Relaxed structures: P21212 Pd7Se4(100) on Fm-3m TiN(100)

2 cells of Pd7Se4(100) on 13 of TiN(100), with [001] along [015]; the film is strained by +4.8% and +1.5% in the plane and −4.5% along its normal. The learned potential PET-MAD placed the film on the substrate, for up to three pairs of terminations. DFT then relaxed up to 6 Å on each side of the interface, with the rest of the substrate held and the rest of the film rigid, and the same atoms of each slab alone.

The interface (78 N, 56 Pd, 32 Se and 78 Ti atoms), relaxed in r2SCAN+rVV10:
244
Lattice="-8.9787 -5.9858 0 5.9858 -8.9787 0 0 0 38.4" pbc="T T F"
N -2.991 -11.972 6.856
N 0.001 -11.972 6.856
N -5.984 -8.979 6.856
N -2.992 -8.979 6.856
N 0.001 -8.979 6.856
N 2.994 -8.979 6.856
N -5.984 -5.986 6.856
N -2.991 -5.986 6.856
N 0.001 -5.986 6.856
N 2.994 -5.986 6.856
N -2.991 -2.993 6.856
N 0.001 -2.993 6.856
N 0.001 0 6.856
Ti -1.496 -13.471 7.039
Ti -4.489 -10.478 7.039
Ti -1.496 -10.478 7.039
Ti 1.497 -10.478 7.039
Ti -7.482 -7.485 7.039
Ti -4.489 -7.485 7.039
Ti -1.496 -7.485 7.039
Ti 1.496 -7.485 7.039
Ti 4.489 -7.485 7.039
Ti -4.489 -4.492 7.039
Ti -1.496 -4.492 7.039
Ti 1.496 -4.492 7.039
Ti -1.496 -1.499 7.039
N -1.497 -13.47 9.02
Ti -2.995 -11.974 9.04
Ti -0.002 -11.974 9.04
N -4.49 -10.477 9.02
N -1.497 -10.477 9.02
N 1.496 -10.477 9.02
Ti -5.988 -8.981 9.04
Ti -2.995 -8.981 9.04
Ti -0.002 -8.981 9.04
Ti 2.991 -8.981 9.04
N -7.482 -7.484 9.02
N -4.49 -7.484 9.02
N -1.497 -7.484 9.02
N 1.496 -7.484 9.02
N 4.489 -7.484 9.02
Ti -5.988 -5.988 9.04
Ti -2.995 -5.988 9.04
Ti -0.002 -5.988 9.04
Ti 2.991 -5.988 9.04
N -4.49 -4.491 9.02
N -1.497 -4.491 9.02
N 1.496 -4.491 9.02
Ti -2.995 -2.995 9.04
Ti -0.002 -2.995 9.04
N -1.497 -1.498 9.02
Ti -0.002 -0.002 9.04
Ti -1.499 -13.468 11.12
N -2.993 -11.973 11.149
N 0 -11.973 11.149
Ti -4.492 -10.475 11.12
Ti -1.499 -10.475 11.12
Ti 1.494 -10.475 11.12
N -5.986 -8.98 11.149
N -2.993 -8.98 11.149
N 0 -8.98 11.149
N 2.992 -8.98 11.149
Ti -7.485 -7.482 11.12
Ti -4.492 -7.482 11.12
Ti -1.499 -7.482 11.12
Ti 1.494 -7.482 11.12
Ti 4.487 -7.482 11.12
N -5.986 -5.987 11.149
N -2.993 -5.987 11.149
N 0 -5.987 11.149
N 2.992 -5.987 11.149
Ti -4.492 -4.49 11.12
Ti -1.499 -4.49 11.12
Ti 1.494 -4.49 11.12
N -2.993 -2.994 11.149
N 0 -2.994 11.149
Ti -1.499 -1.497 11.12
N -0.001 -0.001 11.149
N -1.5 -13.471 13.222
Ti -2.993 -11.976 13.243
N -4.493 -10.473 13.222
N -1.499 -10.476 13.207
N 1.493 -10.476 13.222
Ti -3 -8.976 13.245
Ti 0.001 -8.973 13.243
N -7.487 -7.485 13.248
N -4.495 -7.482 13.228
N -1.501 -7.478 13.215
N 1.494 -7.479 13.219
N 4.487 -7.482 13.223
N -4.494 -4.49 13.228
N -1.502 -4.488 13.244
N 1.493 -4.487 13.233
N -1.501 -1.498 13.234
Ti -0.002 -11.978 13.25
Ti -5.989 -8.979 13.261
Ti 2.993 -8.979 13.254
Ti -5.993 -5.992 13.266
Ti -2.998 -5.981 13.261
Ti -0.006 -5.981 13.255
Ti 2.986 -5.981 13.255
Ti -3 -2.992 13.262
Ti -0.004 -2.993 13.279
Ti -0.004 -0.003 13.256
Ti -1.513 -13.484 15.341
Ti -4.494 -10.485 15.334
Ti -1.496 -10.474 15.309
Ti 1.497 -10.479 15.334
Ti -4.507 -7.489 15.344
Ti -1.498 -7.469 15.326
Ti 1.495 -7.466 15.328
Ti 4.489 -7.491 15.34
Ti -4.504 -4.489 15.345
N -2.996 -11.978 15.364
N -0.006 -11.978 15.388
N -5.99 -8.982 15.408
N -2.995 -8.972 15.372
N -0.003 -8.971 15.365
N 2.985 -8.976 15.365
Ti -7.487 -7.485 15.368
N -5.996 -5.993 15.406
N -3.007 -5.981 15.393
N -0.005 -5.973 15.388
N 2.992 -5.984 15.382
Ti -1.518 -4.477 15.36
Ti 1.498 -4.487 15.363
N -3.005 -2.991 15.418
N -0.009 -2.993 15.414
Ti -1.507 -1.49 15.359
N -0.007 -0.01 15.399
N -1.483 -10.447 17.288
N -1.505 -13.485 17.405
Ti -2.995 -11.96 17.435
Ti -0.018 -11.983 17.446
N -4.445 -10.489 17.389
N 1.468 -10.448 17.429
Ti -2.979 -8.97 17.404
Ti 0.006 -8.982 17.403
Ti 2.97 -8.983 17.442
N -1.521 -7.461 17.367
N 1.46 -7.464 17.386
N 4.504 -7.479 17.423
Ti -5.984 -5.962 17.448
Ti -3.02 -6.002 17.424
N -4.525 -4.509 17.425
Ti -0.011 -3.001 17.419
Ti -5.942 -8.989 17.519
Ti 5.964 -8.962 17.508
N -7.493 -7.508 17.511
N -4.472 -7.484 17.468
Ti -0.001 -6.006 17.463
Ti 2.992 -5.983 17.461
N -1.509 -4.481 17.478
N 1.477 -4.491 17.47
Ti -3.065 -2.977 17.515
N -1.504 -1.495 17.464
Pd -2.043 -4.383 19.643
Pd -6.931 -7.335 19.718
Se -1.843 -11.432 19.784
Pd -1.369 -8.95 19.808
Se 2.783 -8.454 19.922
Pd 3.171 -5.977 19.967
Se -5.377 -9.537 20.108
Se -0.612 -6.605 20.11
Se -2.88 -14.718 20.241
Se -4.204 -2.975 20.217
Pd -6.55 -4.539 20.426
Pd -2.074 -1.583 20.541
Pd -2.937 -6.729 20.958
Pd 0.925 -9.281 21.168
Pd 1.462 -3.711 21.196
Pd -3.514 -12.271 21.262
Se -5.295 -6.457 21.477
Pd -3.308 -9.513 21.553
Pd 1.245 -6.543 21.692
Se -0.842 -3.447 21.698
Pd -4.614 -4.24 22.401
Pd -0.09 -1.2 22.407
Se -0.97 -9.799 22.639
Se 3.544 -6.815 22.762
Pd -1.417 -12.184 22.945
Pd 3.039 -9.221 22.945
Pd -6.501 -7.88 23.154
Pd -2.066 -4.947 23.178
Se -2.102 -14.367 23.717
Se -4.486 -9.38 23.716
Pd -2.201 -7.861 23.708
Se -3.629 -2.427 23.711
Se -0.066 -6.432 23.751
Pd 2.322 -4.808 23.765
Pd 0.595 -8.904 24.316
Pd -3.863 -11.872 24.355
Pd -5.832 -5.55 24.562
Pd -1.342 -2.557 24.562
Se -3.453 -5.87 24.924
Se 1.037 -2.877 24.924
Pd 0.291 -11.627 24.976
Pd 4.78 -8.634 24.976
Pd -4.128 -8.086 25.813
Pd 0.361 -5.093 25.813
Se -2.009 -11.397 25.89
Se 2.481 -8.404 25.89
Pd -1.386 -9.059 26.225
Pd 3.103 -6.066 26.225
Pd -6.789 -7.338 26.502
Pd -2.299 -4.345 26.502
Se -2.865 -14.801 27.065
Pd -0.707 -13.372 27.066
Se 1.625 -11.808 27.065
Pd 3.782 -10.379 27.066
Se -5.198 -9.885 27.066
Se -0.709 -6.892 27.066
Pd -3.457 -12.422 27.594
Pd 1.032 -9.429 27.594
Pd -2.978 -6.665 27.902
Pd 1.511 -3.672 27.902
Se -5.377 -6.264 28.196
Se -0.888 -3.271 28.196
Pd -3.188 -9.775 28.412
Pd 1.301 -6.782 28.412
Se -0.844 -9.895 29.112
Se 3.646 -6.902 29.112
Pd -4.656 -4.053 29.135
Pd -0.166 -1.06 29.135
Pd -1.33 -12.224 29.483
Pd 3.159 -9.231 29.483
Pd -6.599 -7.656 29.831
Pd -2.11 -4.663 29.831
Pd -5.632 -10.282 29.967
Pd -1.142 -7.289 29.967
Pd -3.888 -7.871 30.23
Pd 0.601 -4.878 30.23
Se -7.901 -5.331 30.654
Se -3.412 -2.338 30.654
Pd -3.677 -12.227 30.75
Pd 0.813 -9.234 30.75
Pd -5.448 -5.537 31.223
Pd -0.958 -2.544 31.223
Se -3.711 -9.929 31.402
Se 0.779 -6.936 31.402
Pd 0.377 -11.838 31.49
Pd 4.866 -8.845 31.49
Se -3.091 -6.016 31.547
Se 1.399 -3.023 31.547

The strained slab of P21212 Pd7Se4(100) alone (56 Pd and 32 Se atoms), relaxed in r2SCAN+rVV10:
88
Lattice="-8.9787 -5.9858 0 5.9858 -8.9787 0 0 0 25.6" pbc="T T F"
Se -1.758 -11.407 6.727
Se 2.73 -8.413 6.727
Pd -1.329 -9.049 7.175
Pd 3.159 -6.055 7.177
Se -5.332 -9.592 7.441
Se -0.844 -6.601 7.442
Pd -6.87 -7.374 7.565
Pd -2.38 -4.38 7.564
Se -2.805 -14.782 7.682
Se 1.686 -11.788 7.682
Pd -0.53 -13.222 7.867
Pd 3.959 -10.228 7.867
Pd -3.389 -12.248 8.289
Pd 1.1 -9.255 8.289
Pd -2.986 -6.804 8.556
Pd 1.504 -3.812 8.556
Pd -3.305 -9.566 8.885
Pd 1.183 -6.574 8.886
Se -5.282 -6.286 9.052
Se -0.791 -3.293 9.052
Se -0.884 -9.727 9.797
Se 3.606 -6.734 9.797
Pd -4.591 -4.011 9.836
Pd -0.102 -1.019 9.836
Pd -1.46 -12.048 10.227
Pd 3.03 -9.055 10.226
Pd -6.53 -7.882 10.493
Pd -2.04 -4.889 10.493
Se -4.504 -9.405 11.026
Pd -2.161 -7.875 11.021
Se -0.015 -6.412 11.027
Pd 2.328 -4.882 11.021
Se -2.12 -14.193 11.096
Se 2.37 -11.199 11.097
Pd -3.898 -11.858 11.604
Pd 0.591 -8.866 11.604
Pd -5.844 -5.526 11.871
Pd -1.355 -2.533 11.871
Se -3.465 -5.846 12.233
Se 1.024 -2.854 12.233
Pd 0.278 -11.603 12.285
Pd 4.768 -8.611 12.285
Pd -4.141 -8.063 13.122
Pd 0.349 -5.07 13.122
Se -2.021 -11.373 13.199
Se 2.468 -8.38 13.199
Pd -1.399 -9.035 13.534
Pd 3.091 -6.043 13.534
Pd -6.801 -7.315 13.811
Pd -2.312 -4.322 13.811
Se -2.877 -14.777 14.374
Pd -0.719 -13.348 14.375
Se 1.612 -11.785 14.374
Pd 3.77 -10.355 14.375
Se -5.211 -9.861 14.375
Se -0.721 -6.868 14.375
Pd -3.469 -12.398 14.903
Pd 1.02 -9.405 14.903
Pd -2.99 -6.641 15.211
Pd 1.499 -3.648 15.211
Se -5.389 -6.24 15.505
Se -0.9 -3.247 15.505
Pd -3.2 -9.752 15.721
Pd 1.289 -6.759 15.721
Se -0.856 -9.872 16.421
Se 3.633 -6.879 16.421
Pd -4.668 -4.029 16.444
Pd -0.179 -1.036 16.444
Pd -1.343 -12.2 16.793
Pd 3.147 -9.207 16.793
Pd -6.612 -7.632 17.14
Pd -2.122 -4.639 17.14
Pd -5.644 -10.258 17.276
Pd -1.155 -7.265 17.276
Pd -3.901 -7.847 17.539
Pd 0.588 -4.854 17.539
Se -7.913 -5.307 17.963
Se -3.424 -2.315 17.963
Pd -3.689 -12.203 18.059
Pd 0.8 -9.21 18.059
Pd -5.46 -5.513 18.532
Pd -0.971 -2.52 18.532
Se -3.723 -9.906 18.711
Se 0.766 -6.913 18.711
Pd 0.364 -11.815 18.799
Pd 4.854 -8.822 18.799
Se -3.103 -5.992 18.856
Se 1.386 -2.999 18.856
